Relaxed point defects in Ba2Y2O5 (C2/m)

Each is one defect in a periodic cell, named by the atoms that it adds and removes. Nearby atoms may have rearranged, and its site needn't be the most stable one. Unless it was free, the lattice is the bulk crystal's, which may come from another functional.

One O vacancy (Ba16O39Y16, charge +1, atomic moments summing to 0.4 μB), loosely relaxed in r2SCAN:
71
Lattice="3.9297 -8.5982 -5.8923 -3.9297 -8.5982 5.8923 -12.3456 0 0.0025" pbc="T T T"
Ba -3.951 -8.595 -5.765
O -4.722 -10.736 -4.297
O 1.56 -8.592 -4.27
O -4.723 -6.45 -4.298
O -8.007 -10.716 -3.679
O -8.006 -6.48 -3.682
O -1.807 -8.597 -3.641
Y -2.472 -10.749 -3.477
Y -2.472 -6.443 -3.476
Y -8.656 -8.597 -3.308
Y -5.931 -10.748 -2.457
Y -5.931 -6.445 -2.457
Y 0.232 -12.891 -2.445
Y 0.241 -8.596 -2.437
Y 0.232 -4.301 -2.445
O -6.605 -12.884 -2.273
O -0.403 -10.742 -2.278
O -0.402 -6.45 -2.279
O -6.607 -4.308 -2.272
O -6.597 -8.596 -2.223
O -9.867 -12.887 -1.613
O -3.705 -10.75 -1.646
O -9.875 -8.6 -1.552
O -3.705 -6.45 -1.646
O -9.868 -4.311 -1.613
Ba -10.639 -14.998 -0.172
Ba -4.492 -8.598 -0.205
Ba -10.637 -2.199 -0.173
Ba -4.489 -12.873 -0.144
Ba -10.654 -10.749 -0.103
Ba -10.655 -6.447 -0.105
Ba -4.489 -4.32 -0.144
O -6.17 -15.041 0.001
O 0.003 -12.896 -0.003
O -6.17 -10.753 0.001
O 0.002 -8.597 -0.003
O -6.17 -6.439 0
O -12.343 -4.297 0.001
O -6.17 -2.152 0
Ba -7.851 -12.873 0.145
Ba -1.685 -10.747 0.105
Ba -1.685 -6.445 0.104
Ba -7.85 -4.32 0.145
Ba -1.704 -14.994 0.174
Ba -7.848 -8.595 0.205
Ba -1.701 -2.195 0.172
O -2.471 -12.882 1.615
O -8.635 -10.743 1.647
O -2.465 -8.593 1.552
O -8.636 -6.443 1.646
O -2.472 -4.306 1.614
O -5.743 -8.597 2.223
O -5.733 -12.885 2.273
O -11.939 -10.744 2.278
O -11.938 -6.452 2.278
O -5.735 -4.31 2.273
Y -12.573 -12.892 2.446
Y -12.582 -8.597 2.438
Y -12.573 -4.302 2.446
Y -6.409 -10.748 2.457
Y -6.41 -6.446 2.458
Y -3.685 -8.597 3.309
Y -9.868 -10.75 3.477
Y -9.867 -6.444 3.478
O -10.535 -8.597 3.642
O -4.334 -10.714 3.682
O -4.334 -6.478 3.68
O -7.618 -10.742 4.298
O -13.9 -8.601 4.27
O -7.619 -6.458 4.298
Ba -8.39 -8.598 5.767

One Y vacancy (Ba16O40Y15, charge -3), loosely relaxed in r2SCAN:
71
Lattice="3.9297 -8.5982 -5.8923 -3.9297 -8.5982 5.8923 -12.3456 0 0.0025" pbc="T T T"
Ba -3.963 -8.597 -5.712
O 1.115 -8.593 -4.376
O -4.688 -10.787 -4.302
O -4.686 -6.402 -4.302
O -7.841 -10.945 -3.677
O -7.837 -6.247 -3.681
O -1.949 -8.598 -3.603
Y -2.482 -10.758 -3.452
Y -2.481 -6.437 -3.451
Y -5.947 -10.76 -2.492
Y -5.946 -6.435 -2.493
Y 0.201 -12.909 -2.402
Y 0.239 -8.598 -2.43
Y 0.201 -4.288 -2.402
O -0.444 -10.749 -2.257
O -0.444 -6.445 -2.256
O -6.54 -12.97 -2.199
O -6.128 -8.596 -2.179
O -6.541 -4.224 -2.198
O -9.864 -12.927 -1.582
O -3.672 -10.832 -1.611
O -3.672 -6.369 -1.611
O -9.863 -4.281 -1.582
O -10.104 -8.606 -1.452
Ba -7.854 -8.597 -0.194
Ba -4.469 -8.599 -0.169
Ba -10.691 -15.07 -0.124
Ba -4.434 -12.944 -0.136
Ba -10.654 -10.734 -0.133
Ba -10.655 -6.468 -0.135
Ba -4.433 -4.252 -0.136
Ba -10.691 -2.129 -0.124
O -6.18 -15.045 0.008
O -0.033 -12.853 -0.033
O -6.177 -10.765 -0.007
O -6.175 -6.429 -0.005
O -0.03 -4.343 -0.029
O -6.18 -2.151 0.01
Ba -7.837 -12.879 0.123
Ba -1.705 -10.751 0.141
O -0.116 -8.599 0.073
Ba -1.705 -6.442 0.142
Ba -7.837 -4.314 0.123
Ba -1.595 -15.243 0.398
Ba -1.595 -1.946 0.405
O -8.64 -10.698 1.601
O -2.454 -8.592 1.638
O -8.641 -6.489 1.599
O -2.467 -12.899 1.668
O -2.466 -4.287 1.668
O -5.759 -12.889 2.243
O -5.758 -8.598 2.22
O -5.76 -4.307 2.244
O -11.899 -10.733 2.263
O -11.899 -6.464 2.263
Y -6.413 -10.724 2.438
Y -12.595 -8.598 2.437
Y -6.413 -6.471 2.436
Y -12.57 -4.328 2.45
Y -12.57 -12.868 2.45
Y -3.748 -8.598 3.426
Y -9.848 -10.725 3.451
Y -9.847 -6.47 3.451
O -4.366 -10.762 3.602
O -4.367 -6.433 3.601
O -10.557 -8.597 3.655
O -7.613 -10.74 4.285
O -13.768 -8.604 4.301
O -7.613 -6.461 4.284
O -4.001 -8.597 5.605
Ba -8.5 -8.599 5.706

One Y vacancy (Ba16O40Y15, charge -2, atomic moments summing to 0.9 μB), loosely relaxed in r2SCAN:
71
Lattice="3.9297 -8.5982 -5.8923 -3.9297 -8.5982 5.8923 -12.3456 0 0.0025" pbc="T T T"
Ba -3.958 -8.597 -5.699
O -4.698 -10.78 -4.287
O 1.138 -8.594 -4.339
O -4.697 -6.409 -4.287
O -7.869 -6.271 -3.654
O -7.875 -10.922 -3.65
O -1.963 -8.598 -3.594
Y -2.501 -10.774 -3.446
Y -2.501 -6.421 -3.445
Y -5.966 -10.751 -2.477
Y 0.112 -8.597 -2.492
Y -5.964 -6.443 -2.477
Y 0.197 -12.918 -2.424
Y 0.197 -4.277 -2.424
O -6.547 -12.968 -2.201
O -0.476 -10.759 -2.244
O -0.475 -6.435 -2.243
O -6.547 -4.226 -2.2
O -6.169 -8.597 -2.136
O -9.861 -12.958 -1.582
O -3.677 -10.837 -1.599
O -3.676 -6.365 -1.598
O -9.86 -4.248 -1.583
O -10.306 -8.605 -1.302
Ba -4.45 -8.599 -0.188
Ba -10.692 -15.087 -0.109
Ba -4.442 -12.954 -0.141
Ba -10.645 -10.868 -0.111
Ba -7.854 -8.597 -0.116
Ba -10.645 -6.335 -0.113
Ba -4.442 -4.243 -0.142
Ba -10.693 -2.112 -0.109
O -6.176 -15.05 0.012
O -0.037 -12.889 -0.041
O -6.188 -10.764 -0.001
O -12.322 -8.599 0
O -6.188 -6.43 -0.001
O -0.033 -4.307 -0.039
O -6.176 -2.146 0.014
Ba -7.826 -12.896 0.13
Ba -1.708 -10.808 0.149
Ba -1.708 -6.384 0.149
Ba -7.827 -4.297 0.129
Ba -1.597 -15.242 0.369
Ba -1.596 -1.949 0.373
O -8.639 -10.695 1.599
O -2.322 -8.593 1.561
O -8.639 -6.493 1.598
O -2.462 -12.915 1.658
O -2.462 -4.272 1.658
O -5.761 -12.886 2.244
O -11.887 -10.734 2.241
O -5.739 -8.598 2.19
O -11.887 -6.462 2.241
O -5.761 -4.31 2.244
Y -6.399 -10.721 2.427
Y -6.399 -6.474 2.425
Y -12.567 -12.877 2.465
Y -12.546 -8.598 2.483
Y -12.567 -4.318 2.465
Y -3.697 -8.598 3.381
Y -9.838 -10.73 3.452
Y -9.838 -6.465 3.452
O -4.335 -10.751 3.554
O -4.335 -6.444 3.553
O -10.539 -8.597 3.667
O -7.607 -10.733 4.278
O -13.755 -8.603 4.285
O -7.606 -6.468 4.278
O -4.004 -8.597 5.544
Ba -8.482 -8.599 5.706

One interstitial Ba atom (Ba17O40Y16, charge +2), loosely relaxed in r2SCAN:
73
Lattice="3.9297 -8.5982 -5.8923 -3.9297 -8.5982 5.8923 -12.3456 0 0.0025" pbc="T T T"
O -8.388 -8.6 -5.833
Ba -3.943 -8.564 -5.716
O -4.696 -10.747 -4.285
O -4.709 -6.36 -4.285
O 1.357 -8.605 -4.236
O -7.901 -10.748 -3.654
O -7.916 -6.372 -3.67
O -1.901 -8.551 -3.563
Y -2.515 -10.749 -3.454
Y -8.418 -8.448 -3.521
Y -2.526 -6.364 -3.477
Ba 1.968 -10.747 -2.953
Y 0.266 -4.302 -2.487
Y 0.013 -13.05 -2.376
Y -5.894 -10.749 -2.444
Y 0.01 -8.447 -2.378
Y -5.883 -6.363 -2.423
O -6.511 -12.946 -2.334
O -6.508 -8.55 -2.334
O -0.507 -10.749 -2.242
O -0.493 -6.371 -2.229
O -6.621 -4.261 -2.215
O -9.775 -12.889 -1.661
O -9.768 -8.611 -1.66
O -3.714 -10.754 -1.612
O -3.7 -6.37 -1.615
O -9.891 -4.35 -1.61
Ba -10.617 -14.995 -0.166
Ba -4.466 -12.936 -0.179
Ba -4.465 -8.564 -0.182
Ba -10.618 -6.506 -0.166
Ba -10.575 -2.153 -0.162
Ba -1.586 -2.153 -0.208
O -0.022 -12.897 -0.061
O -6.19 -10.748 -0.052
O -0.023 -8.6 -0.062
Ba -4.501 -4.281 -0.081
O -6.171 -15.047 -0.005
O -6.17 -6.451 -0.002
O -6.148 -2.151 0.048
Ba -7.842 -12.875 0.076
Ba -7.841 -8.618 0.079
O -12.315 -4.3 0.058
Ba -1.722 -15.101 0.162
Ba -10.751 -10.747 0.201
Ba -1.766 -10.747 0.157
Ba -1.722 -6.395 0.158
Ba -7.872 -4.335 0.172
O -2.448 -12.939 1.603
O -8.654 -10.743 1.641
O -2.449 -8.55 1.604
O -8.639 -6.527 1.608
O -2.567 -4.29 1.654
O -5.717 -12.86 2.208
O -5.716 -8.64 2.209
O -11.85 -6.527 2.224
O -12.013 -10.749 2.34
Y -6.43 -10.75 2.34
O -5.829 -4.35 2.33
Y -6.454 -6.536 2.418
Y -12.353 -4.451 2.37
Y -12.603 -12.898 2.48
Y -12.605 -8.6 2.48
Y -3.663 -8.6 3.407
Y -9.84 -10.748 3.546
O -4.254 -10.749 3.546
Y -9.814 -6.535 3.469
O -10.554 -8.637 3.678
O -4.42 -6.528 3.665
O -7.615 -10.755 4.246
O -13.821 -8.559 4.284
O -7.63 -6.538 4.278
Ba -8.431 -8.621 5.81

One interstitial Ba atom (Ba17O40Y16, charge +1, atomic moments summing to 0.5 μB), loosely relaxed in r2SCAN:
73
Lattice="3.9297 -8.5982 -5.8923 -3.9297 -8.5982 5.8923 -12.3456 0 0.0025" pbc="T T T"
O -8.393 -8.588 -5.855
Ba -3.928 -8.577 -5.723
O -4.691 -10.747 -4.282
O -4.707 -6.372 -4.281
O 1.401 -8.548 -4.223
O -7.889 -10.75 -3.719
O -7.918 -6.375 -3.666
O -1.889 -8.554 -3.573
Y -8.447 -8.445 -3.525
Y -2.523 -6.371 -3.481
Y -2.497 -10.748 -3.442
Ba 1.967 -10.748 -2.95
Y -5.912 -10.75 -2.455
Y 0.263 -4.298 -2.484
Y 0.039 -13.053 -2.371
Y 0.038 -8.445 -2.372
Y -5.884 -6.371 -2.416
O -6.521 -12.944 -2.324
O -6.523 -8.553 -2.324
O -0.52 -10.747 -2.177
O -0.488 -6.372 -2.233
O -6.616 -4.267 -2.216
O -9.812 -12.948 -1.674
O -9.814 -8.54 -1.677
O -3.718 -10.751 -1.616
O -3.7 -6.379 -1.616
O -9.886 -4.35 -1.612
Ba -10.615 -15.013 -0.157
Ba -4.482 -12.922 -0.175
Ba -4.477 -8.576 -0.174
Ba -10.616 -6.486 -0.156
Ba -1.576 -2.152 -0.167
Ba -10.563 -2.148 -0.182
Ba -4.474 -4.254 -0.082
O -6.17 -15.048 -0.003
O -0.017 -12.909 -0.041
O -6.178 -10.747 -0.041
O -0.018 -8.588 -0.041
O -6.169 -6.45 -0.002
O -12.32 -4.312 0.036
O -6.162 -2.152 0.035
Ba -7.869 -12.855 0.079
Ba -7.865 -8.645 0.075
Ba -1.724 -6.413 0.149
Ba -1.725 -15.083 0.151
Ba -1.777 -10.752 0.176
Ba -10.762 -10.748 0.159
Ba -7.861 -4.324 0.168
O -2.451 -12.947 1.606
O -8.654 -10.746 1.646
O -2.453 -8.55 1.606
O -8.64 -6.521 1.61
O -2.524 -4.36 1.672
O -5.724 -12.864 2.213
O -5.724 -8.632 2.21
O -11.851 -6.527 2.227
O -12.005 -10.75 2.334
Y -6.423 -10.748 2.349
O -5.815 -4.347 2.318
Y -6.455 -6.528 2.41
Y -12.378 -4.454 2.366
Y -12.6 -12.897 2.478
Y -12.602 -8.602 2.478
Y -3.669 -8.601 3.41
Y -9.846 -10.75 3.537
Y -9.816 -6.529 3.475
O -4.264 -10.748 3.552
O -10.546 -8.634 3.673
O -4.42 -6.525 3.66
O -7.614 -10.75 4.241
O -13.818 -8.551 4.281
O -7.632 -6.528 4.275
Ba -8.4 -8.642 5.808

One interstitial Y atom (Ba16O40Y17, charge +3), loosely relaxed in r2SCAN:
73
Lattice="3.9297 -8.5982 -5.8923 -3.9297 -8.5982 5.8923 -12.3456 0 0.0025" pbc="T T T"
O -8.351 -8.566 -5.825
Ba -3.934 -8.554 -5.731
O -4.699 -10.745 -4.276
O -4.717 -6.36 -4.29
O 1.452 -8.918 -4.195
O -7.945 -6.379 -3.653
O -8.195 -10.748 -3.64
Y -2.532 -10.749 -3.484
O -1.864 -8.586 -3.543
Y -8.453 -8.474 -3.546
Y -2.521 -6.372 -3.482
Y -10.376 -10.749 -2.949
Y 0.272 -4.302 -2.502
Y 0.045 -13.024 -2.352
O -6.546 -12.913 -2.358
Y -5.883 -10.749 -2.416
O -6.545 -8.583 -2.357
Y 0.045 -8.475 -2.353
Y -5.888 -6.371 -2.419
O -0.208 -10.749 -2.258
O -0.463 -6.379 -2.249
O -6.609 -4.267 -2.216
O -9.863 -12.584 -1.707
O -9.861 -8.916 -1.707
O -3.712 -10.752 -1.624
O -3.692 -6.37 -1.612
O -9.893 -4.363 -1.602
Ba -4.477 -12.945 -0.173
Ba -4.477 -8.555 -0.171
Ba -10.564 -2.153 -0.172
Ba -1.558 -2.151 -0.197
Ba -10.623 -14.993 -0.148
O -0.058 -12.932 -0.075
O -6.194 -10.749 -0.065
O -0.058 -8.566 -0.075
Ba -10.624 -6.506 -0.146
Ba -4.473 -4.258 -0.076
O -6.171 -15.049 -0.004
O -6.17 -6.449 -0.004
Ba -1.717 -15.103 0.139
Ba -7.868 -12.852 0.064
Ba -7.867 -8.643 0.067
Ba -1.717 -6.393 0.137
O -12.28 -4.333 0.068
O -6.146 -2.151 0.056
Ba -10.779 -10.749 0.184
Ba -1.776 -10.747 0.161
Ba -7.863 -4.345 0.162
O -2.446 -12.953 1.591
O -8.643 -10.744 1.632
O -2.446 -8.537 1.592
O -8.647 -6.53 1.604
O -2.478 -3.98 1.697
O -5.729 -12.867 2.206
O -5.731 -8.632 2.207
O -11.877 -6.521 2.241
Y -12.384 -4.425 2.345
O -5.793 -4.314 2.35
O -12.041 -10.749 2.357
Y -6.429 -10.749 2.355
Y -6.45 -6.527 2.411
Y -12.611 -12.899 2.491
Y -12.611 -8.599 2.491
Y -3.659 -8.599 3.392
Y -9.841 -10.748 3.527
O -4.227 -10.749 3.524
Y -9.818 -6.528 3.474
O -4.393 -6.521 3.644
O -10.54 -8.631 3.676
O -7.626 -10.754 4.252
O -13.824 -8.545 4.291
O -7.622 -6.54 4.28
Ba -8.403 -8.644 5.817

O in place of one Ba atom (Ba15O41Y16, charge -2), loosely relaxed in r2SCAN:
72
Lattice="3.9297 -8.5982 -5.8923 -3.9297 -8.5982 5.8923 -12.3456 0 0.0025" pbc="T T T"
O -8.358 -8.615 -5.862
O 1.427 -8.6 -4.303
O -4.748 -10.953 -4.185
O -4.701 -6.236 -4.072
O -7.997 -10.756 -3.618
O -7.989 -6.491 -3.635
Y -2.583 -10.719 -3.523
O -1.82 -8.608 -3.517
Y -8.638 -8.617 -3.443
Y -2.568 -6.495 -3.311
Y 0.222 -8.631 -2.465
Y 0.236 -12.945 -2.374
Y -5.967 -10.785 -2.409
Y -5.987 -6.44 -2.372
Y 0.225 -4.301 -2.397
O -6.608 -12.923 -2.247
O -0.37 -10.778 -2.241
O -6.632 -8.619 -2.215
O -0.406 -6.467 -2.176
O -6.653 -4.327 -2.238
O -9.874 -12.968 -1.607
O -3.716 -10.719 -1.592
O -9.871 -8.637 -1.615
O -9.881 -4.317 -1.632
O -3.719 -6.492 -1.458
O -6.975 -15.594 -0.535
Ba -10.676 -6.466 -0.181
Ba -10.302 -15.296 -0.124
Ba -4.404 -12.854 -0.135
Ba -10.658 -10.799 -0.127
Ba -4.535 -8.622 -0.12
Ba -4.479 -4.303 -0.054
Ba -10.469 -2.039 -0.139
O -0.01 -12.944 -0.018
O -6.179 -10.797 0.033
O -12.323 -8.648 0.037
O -6.202 -6.457 0.044
O -12.329 -4.268 0.008
O -6.149 -2.275 0.04
Ba -1.656 -15.129 0.102
Ba -1.67 -10.737 0.105
Ba -7.886 -4.311 0.114
Ba -1.686 -2.109 0.127
Ba -7.87 -12.923 0.158
Ba -7.906 -8.641 0.198
Ba -1.673 -6.483 0.207
O -6.065 -14.785 0.331
O -2.532 -8.63 1.541
O -8.643 -6.441 1.542
O -2.476 -12.925 1.626
O -8.636 -10.842 1.624
O -2.463 -4.298 1.647
O -11.95 -10.82 2.241
O -11.947 -6.451 2.204
O -5.749 -12.929 2.345
O -5.815 -8.623 2.266
O -5.794 -4.307 2.327
Y -12.597 -12.948 2.403
Y -6.439 -6.453 2.45
Y -12.585 -4.297 2.432
Y -6.419 -10.794 2.473
Y -12.482 -8.651 2.47
O -10.35 -8.673 3.251
Y -9.9 -6.465 3.335
Y -9.861 -10.811 3.445
Y -3.682 -8.622 3.413
O -4.358 -10.746 3.627
O -4.371 -6.494 3.605
O -13.87 -8.665 4.14
O -7.647 -10.771 4.299
O -7.727 -6.456 4.269
Ba -8.808 -8.606 5.764

O in place of one Ba atom (Ba15O41Y16, charge -4), loosely relaxed in r2SCAN:
72
Lattice="3.9297 -8.5982 -5.8923 -3.9297 -8.5982 5.8923 -12.3456 0 0.0025" pbc="T T T"
O 1.521 -8.594 -4.342
O -7.989 -10.716 -3.687
O -1.513 -8.589 -3.685
O -7.977 -6.484 -3.694
Y -2.907 -10.348 -3.612
Y -2.876 -6.801 -3.603
Y -8.646 -8.598 -3.447
O -4.162 -8.577 -3.118
Y 0.235 -12.87 -2.478
Y -5.962 -10.685 -2.455
Y 0.342 -8.598 -2.49
Y -5.944 -6.519 -2.464
Y 0.238 -4.331 -2.478
O -6.624 -12.852 -2.277
O -6.623 -4.345 -2.268
O -0.137 -10.734 -2.122
O -6.833 -8.599 -2.134
O -0.15 -6.461 -2.12
O -9.849 -12.911 -1.669
O -9.847 -4.3 -1.668
O -3.672 -10.927 -1.592
O -9.84 -8.599 -1.603
O -3.665 -6.253 -1.581
Ba -4.449 -8.596 -0.357
Ba -10.441 -15.197 -0.23
Ba -10.453 -2.01 -0.23
O -6.254 -15.027 -0.085
Ba -4.5 -12.957 -0.115
Ba -10.633 -10.778 -0.134
Ba -10.633 -6.423 -0.131
Ba -4.505 -4.237 -0.105
O -6.263 -2.156 -0.081
O -12.303 -12.943 -0.013
Ba -1.657 -10.769 0.039
O -6.156 -10.726 -0.003
O -6.156 -6.473 -0.002
O -12.303 -4.255 -0.012
Ba -1.617 -15.094 0.069
Ba -7.834 -12.851 0.086
O -12.268 -8.6 0.096
Ba -1.659 -6.429 0.05
Ba -7.835 -4.336 0.099
Ba -1.622 -2.102 0.072
Ba -7.872 -8.595 0.235
O -2.533 -8.601 1.435
O -8.791 -14.638 1.623
O -2.447 -12.913 1.569
O -8.61 -10.788 1.642
O -8.611 -6.399 1.643
O -2.446 -4.278 1.57
O -8.808 -2.536 1.623
O -5.773 -8.604 2.231
O -5.718 -12.922 2.256
O -11.919 -10.788 2.255
O -11.921 -6.413 2.256
O -5.709 -4.296 2.26
Y -12.545 -12.94 2.386
Y -6.385 -10.795 2.426
Y -12.481 -8.6 2.417
Y -6.381 -6.409 2.424
Y -12.55 -4.262 2.383
Y -3.681 -8.602 3.315
O -10.376 -8.598 3.361
Y -9.89 -10.776 3.457
Y -9.892 -6.421 3.457
O -4.318 -10.742 3.58
O -4.31 -6.464 3.582
O -13.873 -8.606 4.072
O -7.609 -10.748 4.282
O -7.607 -6.457 4.28
Ba -8.621 -8.596 5.701
O -16.217 -8.602 5.829

O in place of one Ba atom (Ba15O41Y16, charge -3, atomic moments summing to 0.8 μB), relaxed in r2SCAN:
72
Lattice="3.9297 -8.5982 -5.8923 -3.9297 -8.5982 5.8923 -12.3456 0 0.0025" pbc="T T T"
O 1.494 -8.594 -4.34
O -7.967 -10.72 -3.696
O -7.964 -6.481 -3.699
Y -2.719 -10.543 -3.601
O -1.596 -8.589 -3.649
Y -2.724 -6.634 -3.622
Y -8.638 -8.6 -3.468
O -4.16 -8.595 -3.126
Y 0.234 -12.864 -2.467
Y -5.932 -10.706 -2.453
Y 0.309 -8.595 -2.488
Y -5.928 -6.496 -2.462
Y 0.241 -4.329 -2.464
O -6.606 -12.855 -2.285
O -6.608 -4.341 -2.273
O -0.258 -10.729 -2.176
O -6.778 -8.6 -2.173
O -0.243 -6.46 -2.171
O -9.861 -12.887 -1.675
O -9.856 -4.315 -1.67
O -3.663 -10.87 -1.591
O -9.852 -8.603 -1.625
O -3.664 -6.36 -1.601
Ba -10.441 -15.182 -0.22
Ba -4.493 -8.605 -0.236
Ba -10.446 -2.012 -0.218
O -6.198 -14.984 -0.057
Ba -4.473 -12.932 -0.12
Ba -10.654 -10.764 -0.136
Ba -10.651 -6.434 -0.134
Ba -4.476 -4.275 -0.122
O -12.308 -12.93 -0.023
O -6.161 -10.737 -0.006
O -6.159 -6.461 -0.005
O -12.308 -4.265 -0.023
O -6.19 -2.21 -0.048
Ba -1.627 -15.09 0.069
Ba -7.853 -12.846 0.065
Ba -1.667 -10.751 0.074
O -12.278 -8.598 0.094
Ba -1.666 -6.448 0.067
Ba -7.85 -4.333 0.079
Ba -1.63 -2.104 0.07
Ba -7.892 -8.595 0.204
O -2.536 -8.595 1.473
O -8.729 -14.703 1.624
O -2.448 -12.92 1.579
O -8.627 -10.786 1.624
O -8.625 -6.398 1.625
O -2.453 -4.271 1.574
O -8.726 -2.447 1.629
O -5.793 -8.601 2.229
O -5.758 -12.956 2.255
O -11.921 -10.788 2.262
O -11.924 -6.412 2.262
O -5.757 -4.247 2.254
Y -12.548 -12.943 2.383
Y -6.398 -10.796 2.42
Y -12.479 -8.599 2.445
Y -6.397 -6.403 2.421
Y -12.553 -4.257 2.377
Y -3.693 -8.598 3.344
O -10.379 -8.598 3.392
Y -9.883 -10.775 3.455
Y -9.884 -6.424 3.453
O -4.337 -10.749 3.562
O -4.334 -6.446 3.563
O -13.88 -8.602 4.094
O -7.612 -10.763 4.265
O -7.612 -6.446 4.266
Ba -8.643 -8.6 5.713
O -16.223 -8.599 5.838

O in place of one Y atom (Ba16O41Y15, charge -1), loosely relaxed in r2SCAN:
72
Lattice="3.9297 -8.5982 -5.8923 -3.9297 -8.5982 5.8923 -12.3456 0 0.0025" pbc="T T T"
Ba -3.964 -8.572 -5.711
O 1.052 -8.531 -4.413
O -4.742 -10.758 -4.289
O -4.682 -6.366 -4.288
O -1.934 -8.568 -3.588
O -7.874 -6.258 -3.636
Y -2.484 -10.763 -3.486
Y -2.507 -6.392 -3.447
O -8.982 -9.421 -3.11
O -8.21 -10.692 -2.911
Y 0.109 -8.617 -2.518
Y -5.96 -6.415 -2.482
Y 0.231 -4.258 -2.468
O -6.625 -12.866 -2.37
Y 0.164 -12.947 -2.415
Y -5.813 -10.706 -2.363
O -0.492 -10.768 -2.294
O -0.421 -6.407 -2.23
O -6.559 -4.204 -2.197
O -6.096 -8.579 -2.146
O -9.862 -9.147 -1.951
O -9.924 -13.072 -1.579
O -3.664 -10.81 -1.613
O -3.648 -6.329 -1.592
O -9.907 -4.232 -1.595
Ba -7.832 -8.622 -0.152
Ba -10.67 -6.399 -0.152
Ba -10.693 -15.115 -0.086
O -6.213 -14.985 -0.067
Ba -4.399 -12.97 -0.143
Ba -10.665 -10.881 -0.123
O -12.132 -8.602 -0.122
Ba -4.427 -8.522 -0.147
Ba -4.475 -4.248 -0.135
Ba -10.705 -2.09 -0.093
O -0.044 -12.875 -0.029
O -6.126 -10.75 0.002
O -6.191 -6.429 -0.011
O -6.199 -2.125 0.024
Ba -7.823 -12.86 0.082
Ba -1.686 -10.75 0.116
Ba -1.675 -6.417 0.128
Ba -7.858 -4.294 0.123
O -12.285 -4.231 0.177
Ba -1.708 -1.957 0.322
Ba -1.58 -15.254 0.374
O -8.685 -6.513 1.543
O -2.47 -12.879 1.634
O -8.627 -10.69 1.578
O -2.341 -8.569 1.575
O -2.486 -4.305 1.652
O -5.734 -12.884 2.218
O -11.891 -10.731 2.229
O -5.744 -8.604 2.194
O -11.944 -6.458 2.225
O -5.793 -4.319 2.24
Y -6.396 -10.727 2.42
Y -6.428 -6.48 2.417
Y -12.571 -12.861 2.454
Y -12.552 -8.612 2.451
Y -12.656 -4.376 2.486
Y -9.84 -10.715 3.43
Y -3.709 -8.606 3.4
Y -9.874 -6.425 3.409
O -4.351 -10.761 3.594
O -10.552 -8.571 3.631
O -4.382 -6.466 3.594
O -7.656 -6.44 4.233
O -7.608 -10.723 4.278
O -13.756 -8.664 4.278
O -4 -8.658 5.586
Ba -8.528 -8.552 5.648

O in place of one Y atom (Ba16O41Y15, charge -3), loosely relaxed in r2SCAN:
72
Lattice="3.9297 -8.5982 -5.8923 -3.9297 -8.5982 5.8923 -12.3456 0 0.0025" pbc="T T T"
Ba -3.972 -8.569 -5.72
O 1.09 -8.611 -4.399
O -4.704 -10.765 -4.326
O -4.684 -6.333 -4.329
O -7.91 -10.793 -3.673
O -7.862 -6.228 -3.653
O -1.975 -8.556 -3.621
Y -2.474 -10.735 -3.482
Y -2.501 -6.386 -3.473
Y 0.202 -8.555 -2.454
Y -5.931 -6.386 -2.507
Y 0.158 -12.925 -2.389
Y -5.867 -10.742 -2.428
Y 0.197 -4.252 -2.422
O -6.466 -12.958 -2.316
O -0.461 -10.729 -2.269
O -0.462 -6.399 -2.256
O -8.262 -10.84 -2.225
O -6.054 -8.563 -2.24
O -6.548 -4.182 -2.209
O -9.961 -13.115 -1.569
O -3.673 -10.814 -1.64
O -3.671 -6.3 -1.624
O -9.881 -4.2 -1.592
O -10.182 -8.46 -1.468
Ba -7.876 -8.598 -0.368
Ba -4.396 -12.958 -0.152
Ba -10.649 -10.716 -0.242
Ba -4.466 -8.538 -0.17
Ba -10.706 -15.105 -0.093
Ba -10.685 -6.4 -0.113
Ba -4.469 -4.222 -0.141
Ba -10.703 -2.088 -0.116
O -6.185 -15.008 -0.031
Ba -7.82 -12.826 0.028
O -0.071 -12.832 -0.041
O -6.068 -10.75 0.016
O -6.174 -6.404 -0.047
O -0.051 -4.246 0.002
O -6.179 -2.128 0.019
Ba -1.717 -10.716 0.126
O -0.15 -8.566 0.065
Ba -1.711 -6.398 0.138
Ba -7.862 -4.294 0.111
Ba -1.689 -1.983 0.262
Ba -1.594 -15.266 0.435
O -8.645 -10.676 1.515
O -2.47 -8.547 1.634
O -8.65 -6.5 1.559
O -2.472 -12.883 1.663
O -2.478 -4.242 1.681
O -5.747 -12.866 2.204
O -11.887 -10.71 2.194
O -5.751 -8.58 2.194
O -5.784 -4.306 2.234
O -11.976 -6.42 2.285
Y -12.576 -12.832 2.428
Y -6.412 -10.704 2.36
Y -12.609 -8.584 2.419
Y -6.444 -6.477 2.402
Y -12.645 -4.308 2.525
Y -9.844 -10.701 3.371
Y -3.765 -8.585 3.413
Y -9.843 -6.46 3.413
O -4.395 -10.743 3.583
O -10.576 -8.587 3.631
O -4.409 -6.439 3.615
O -7.638 -10.716 4.225
O -13.783 -8.65 4.294
O -7.633 -6.478 4.25
O -4.034 -8.63 5.602
Ba -8.525 -8.577 5.687
